Relaxed structures from a DFT study of CHCHCHCHCH adsorbed on W(110)

They can include metastable forms and reference structures, such as a clean host or a free molecule. Learned potentials proposed many of the starting structures, and made any amorphous part.

A slab (C5H5W64), relaxed in rev-vdW-DF2 with the first 32 atoms held:
74
Lattice="10.9878 0 0 -3.6626 10.3594 0 0 0 22.5" pbc="T T F"
W 0 0 6
W 2.747 0 6
W 5.494 0 6
W 8.241 0 6
W -0.916 2.59 6
W 1.831 2.59 6
W 4.578 2.59 6
W 7.325 2.59 6
W -1.831 5.18 6
W 0.916 5.18 6
W 3.663 5.18 6
W 6.41 5.18 6
W -2.747 7.769 6
W 0 7.769 6
W 2.747 7.769 6
W 5.494 7.769 6
W 0.916 1.295 8.243
W 3.663 1.295 8.243
W 6.41 1.295 8.243
W 9.156 1.295 8.243
W 0 3.885 8.243
W 2.747 3.885 8.243
W 5.494 3.885 8.243
W 8.241 3.885 8.243
W -0.916 6.475 8.243
W 1.831 6.475 8.243
W 4.578 6.475 8.243
W 7.325 6.475 8.243
W -1.831 9.064 8.243
W 0.916 9.064 8.243
W 3.663 9.064 8.243
W 6.41 9.064 8.243
W 2.753 0.002 10.487
W 8.226 0.003 10.499
W 10.986 0.002 10.492
W -0.914 2.608 10.485
W 1.833 2.59 10.479
W 4.586 2.574 10.492
W 7.331 2.575 10.515
W -1.824 5.185 10.479
W 0.918 5.177 10.495
W 3.661 5.183 10.477
W 6.426 5.168 10.494
W -2.746 7.768 10.484
W -0.003 7.768 10.498
W 2.744 7.757 10.472
W 5.487 7.768 10.487
W 1.837 10.337 10.478
W 0.022 3.88 12.64
W 5.408 3.948 12.649
W -0.914 6.453 12.647
W 7.335 6.467 12.646
W 6.488 9.008 12.646
W 0.922 9.08 12.635
W 0.937 1.286 12.656
W 3.656 1.292 12.655
W 9.253 1.251 12.741
W 2.737 3.884 12.658
W 1.839 6.485 12.65
W 4.578 6.501 12.658
W -1.816 9.06 12.666
W 3.702 9.089 12.693
W 6.374 1.33 12.806
W 8.231 3.839 12.773
C 7.721 0.341 14.195
C 6.604 2.978 14.205
H 5.73 3.62 14.612
H 3.946 9.628 14.627
C 8.773 0.997 14.938
C 7.777 3.335 14.951
C 8.871 2.419 15.063
H 9.488 0.402 15.517
H 9.766 2.786 15.573
H 7.781 4.214 15.603

A slab (C5H5W64), relaxed in rev-vdW-DF2 with the first 32 atoms held:
74
Lattice="10.9878 0 0 -3.6626 10.3594 0 0 0 22.5" pbc="T T F"
W 0 0 6
W 2.747 0 6
W 5.494 0 6
W 8.241 0 6
W -0.916 2.59 6
W 1.831 2.59 6
W 4.578 2.59 6
W 7.325 2.59 6
W -1.831 5.18 6
W 0.916 5.18 6
W 3.663 5.18 6
W 6.41 5.18 6
W -2.747 7.769 6
W 0 7.769 6
W 2.747 7.769 6
W 5.494 7.769 6
W 0.916 1.295 8.243
W 3.663 1.295 8.243
W 6.41 1.295 8.243
W 9.156 1.295 8.243
W 0 3.885 8.243
W 2.747 3.885 8.243
W 5.494 3.885 8.243
W 8.241 3.885 8.243
W -0.916 6.475 8.243
W 1.831 6.475 8.243
W 4.578 6.475 8.243
W 7.325 6.475 8.243
W -1.831 9.064 8.243
W 0.916 9.064 8.243
W 3.663 9.064 8.243
W 6.41 9.064 8.243
W 2.744 0.004 10.475
W 8.247 0.011 10.474
W 1.81 2.577 10.464
W 4.569 2.591 10.484
W 7.327 2.588 10.484
W 10.07 2.592 10.496
W -1.829 5.181 10.492
W 0.921 5.16 10.489
W 3.647 5.178 10.502
W 6.399 5.184 10.498
W 0.007 7.75 10.493
W -2.746 7.768 10.48
W 2.754 7.756 10.525
W 5.492 7.792 10.482
W 1.849 10.351 10.491
W 7.324 10.354 10.494
W 0.918 1.315 12.644
W 3.665 1.291 12.646
W 6.407 1.308 12.639
W 9.151 1.285 12.648
W 0.834 9.126 12.643
W 6.423 9.064 12.637
W 2.749 3.835 12.681
W 0.02 3.9 12.655
W 5.537 3.868 12.674
W 8.244 3.883 12.656
W -0.93 6.472 12.663
W 4.63 6.454 12.736
W 7.348 6.482 12.656
W -1.853 9.064 12.658
W 1.778 6.532 12.81
W 3.674 9.051 12.76
C 4.115 4.684 14.176
C 2.032 8.249 14.195
C 3.418 5.949 14.463
H 1.23 8.947 14.635
H 2.294 5.904 14.709
H 4.758 4.268 14.985
C 4.065 7.157 14.967
C 3.234 8.33 14.975
H 4.976 7.114 15.567
H 3.366 9.1 15.74

A slab (C5H5W64), relaxed in rev-vdW-DF2 with the first 32 atoms held:
74
Lattice="10.9878 0 0 -3.6626 10.3594 0 0 0 22.5" pbc="T T F"
W 0 0 6
W 2.747 0 6
W 5.494 0 6
W 8.241 0 6
W -0.916 2.59 6
W 1.831 2.59 6
W 4.578 2.59 6
W 7.325 2.59 6
W -1.831 5.18 6
W 0.916 5.18 6
W 3.663 5.18 6
W 6.41 5.18 6
W -2.747 7.769 6
W 0 7.769 6
W 2.747 7.769 6
W 5.494 7.769 6
W 0.916 1.295 8.243
W 3.663 1.295 8.243
W 6.41 1.295 8.243
W 9.156 1.295 8.243
W 0 3.885 8.243
W 2.747 3.885 8.243
W 5.494 3.885 8.243
W 8.241 3.885 8.243
W -0.916 6.475 8.243
W 1.831 6.475 8.243
W 4.578 6.475 8.243
W 7.325 6.475 8.243
W -1.831 9.064 8.243
W 0.916 9.064 8.243
W 3.663 9.064 8.243
W 6.41 9.064 8.243
W 2.725 0.015 10.498
W -0.904 2.582 10.506
W 1.84 2.597 10.481
W 4.581 2.604 10.476
W 7.325 2.587 10.486
W -1.829 5.181 10.486
W 0.918 5.184 10.488
W 3.66 5.196 10.484
W 6.41 5.179 10.494
W 0 7.775 10.491
W 2.741 7.774 10.494
W 5.478 7.767 10.484
W 8.228 7.762 10.476
W 7.321 10.349 10.481
W 1.826 10.358 10.491
W 4.576 10.355 10.488
W 5.494 3.883 12.639
W 4.569 6.481 12.649
W 7.327 6.475 12.639
W 3.715 1.271 12.697
W 6.408 1.3 12.661
W 9.099 1.342 12.665
W -0.063 3.923 12.665
W 2.719 3.858 12.676
W 8.224 3.897 12.672
W -0.921 6.474 12.661
W 1.818 6.461 12.664
W -1.791 9.023 12.696
W 0.96 9.033 12.671
W 3.671 9.082 12.664
W 6.425 9.1 12.675
W 0.856 1.337 12.777
C 2.301 2.134 14.205
C -3.075 10.068 14.205
H 2.363 3.194 14.645
H 6.934 9.656 14.645
C 3.2 1.25 14.9
C -1.942 9.516 14.9
C -0.657 10.177 14.918
H 0.145 9.61 15.413
H 3.989 1.649 15.547
H -2.055 8.639 15.547

A slab (C5H5W64), relaxed in rev-vdW-DF2 with the first 32 atoms held:
74
Lattice="10.9878 0 0 -3.6626 10.3594 0 0 0 22.5" pbc="T T F"
W 0 0 6
W 2.747 0 6
W 5.494 0 6
W 8.241 0 6
W -0.916 2.59 6
W 1.831 2.59 6
W 4.578 2.59 6
W 7.325 2.59 6
W -1.831 5.18 6
W 0.916 5.18 6
W 3.663 5.18 6
W 6.41 5.18 6
W -2.747 7.769 6
W 0 7.769 6
W 2.747 7.769 6
W 5.494 7.769 6
W 0.916 1.295 8.243
W 3.663 1.295 8.243
W 6.41 1.295 8.243
W 9.156 1.295 8.243
W 0 3.885 8.243
W 2.747 3.885 8.243
W 5.494 3.885 8.243
W 8.241 3.885 8.243
W -0.916 6.475 8.243
W 1.831 6.475 8.243
W 4.578 6.475 8.243
W 7.325 6.475 8.243
W -1.831 9.064 8.243
W 0.916 9.064 8.243
W 3.663 9.064 8.243
W 6.41 9.064 8.243
W 8.233 0.007 10.513
W 10.973 0.009 10.505
W -0.9 2.598 10.471
W 1.833 2.587 10.478
W 4.572 2.582 10.465
W 7.332 2.58 10.519
W -1.828 5.199 10.467
W 0.922 5.183 10.486
W 3.671 5.173 10.491
W 6.418 5.173 10.5
W 0.001 7.772 10.494
W 2.751 7.758 10.482
W 5.495 7.768 10.503
W 8.232 7.776 10.484
W -0.922 10.354 10.485
W 1.831 10.35 10.486
W 3.643 1.291 12.639
W 0.038 3.885 12.627
W -0.907 6.469 12.633
W 0.9 9.067 12.634
W 0.905 1.296 12.669
W 6.325 1.291 12.725
W 2.772 3.879 12.655
W 5.459 3.861 12.706
W 8.331 3.89 12.677
W 7.331 6.418 12.717
W 1.838 6.475 12.656
W 4.532 6.505 12.661
W 6.466 9.002 12.658
W -1.84 9.055 12.659
W 3.694 9.083 12.699
W 9.222 1.321 12.808
C 7.585 0.363 14.208
C 6.857 4.765 14.151
C 6.879 3.287 14.479
C 8.306 2.687 14.659
H 3.901 9.697 14.711
C 8.446 1.262 14.919
H 6.772 5.452 15.016
H 6.223 2.983 15.311
H 8.956 3.301 15.298
H 9.09 0.926 15.738

A slab (C5H5W64), relaxed in rev-vdW-DF2 with the first 32 atoms held:
74
Lattice="10.9878 0 0 -3.6626 10.3594 0 0 0 22.5" pbc="T T F"
W 0 0 6
W 2.747 0 6
W 5.494 0 6
W 8.241 0 6
W -0.916 2.59 6
W 1.831 2.59 6
W 4.578 2.59 6
W 7.325 2.59 6
W -1.831 5.18 6
W 0.916 5.18 6
W 3.663 5.18 6
W 6.41 5.18 6
W -2.747 7.769 6
W 0 7.769 6
W 2.747 7.769 6
W 5.494 7.769 6
W 0.916 1.295 8.243
W 3.663 1.295 8.243
W 6.41 1.295 8.243
W 9.156 1.295 8.243
W 0 3.885 8.243
W 2.747 3.885 8.243
W 5.494 3.885 8.243
W 8.241 3.885 8.243
W -0.916 6.475 8.243
W 1.831 6.475 8.243
W 4.578 6.475 8.243
W 7.325 6.475 8.243
W -1.831 9.064 8.243
W 0.916 9.064 8.243
W 3.663 9.064 8.243
W 6.41 9.064 8.243
W 0.006 0.017 10.468
W 2.756 0.002 10.493
W 8.254 0.011 10.476
W -0.918 2.603 10.491
W 1.826 2.585 10.493
W 4.582 2.573 10.475
W 7.319 2.592 10.487
W 0.915 5.189 10.496
W 3.659 5.152 10.466
W 6.408 5.182 10.501
W 9.144 5.194 10.504
W -2.744 7.789 10.479
W 0.001 7.77 10.483
W 2.758 7.765 10.502
W 5.503 7.771 10.514
W 1.847 10.347 10.497
W 0.903 1.272 12.643
W 9.152 1.311 12.637
W 2.731 3.859 12.623
W -1.807 9.06 12.635
W 3.671 1.296 12.655
W 6.416 1.304 12.652
W 0.007 3.89 12.667
W 5.521 3.877 12.69
W 8.294 3.858 12.655
W 4.503 6.365 12.686
W -0.928 6.488 12.665
W 1.806 6.47 12.668
W 6.379 9.045 12.713
W 0.9 9.068 12.664
W 3.685 9.085 12.734
W 7.361 6.509 12.81
C 5.814 5.483 14.209
C 3.835 7.614 14.319
C 5 8.475 14.608
H 5.828 4.458 14.709
C 6.409 7.859 14.691
C 6.609 6.425 14.929
H 3.11 7.449 15.129
H 7.085 8.469 15.305
H 4.883 9.241 15.39
H 7.263 6.118 15.752
